Relaxed crystal structures

VO (P63/mmc), relaxed in HSE06:
{"group": "P6_3/mmc", "cell": {"a": 2.943, "c": 5.244}, "sites": [["V", "2a", 0, 0, 0], ["O", "2c", "1/3", "2/3", 0.25]]}

VO (P-6m2), relaxed in r2SCAN+U:
{"group": "P-6m2", "cell": {"a": 2.846, "c": 2.801}, "sites": [["V", "1a", 0, 0, 0], ["O", "1d", "1/3", "2/3", 0.5]]}

NbV7O8 (C2/m), relaxed in r2SCAN+U:
{"group": "C2/m", "cell": {"a": 9.865, "b": 6.196, "c": 5.331, "beta": 90.08}, "sites": [["Nb", "2a", 0, 0, 0], ["V", "2b", 0, 0.5, 0], ["V", "2c", 0, 0, 0.5], ["V", "2d", 0, 0.5, 0.5], ["V", "4e", 0.25, 0.25, 0], ["V", "4f", 0.25, 0.25, 0.5], ["O", "4i", 0.1768, 0, 0.7405], ["O", "4i", 0.3272, 0, 0.2484], ["O", "8j", 0.0776, 0.2571, 0.2569]]}

VO (Cmcm), relaxed in r2SCAN+U:
{"group": "Cmcm", "cell": {"a": 3.108, "b": 4.989, "c": 10.335}, "sites": [["V", "8f", 0, 0.3479, 0.1242], ["O", "4a", 0, 0, 0], ["O", "4c", 0, 0.6932, 0.25]]}
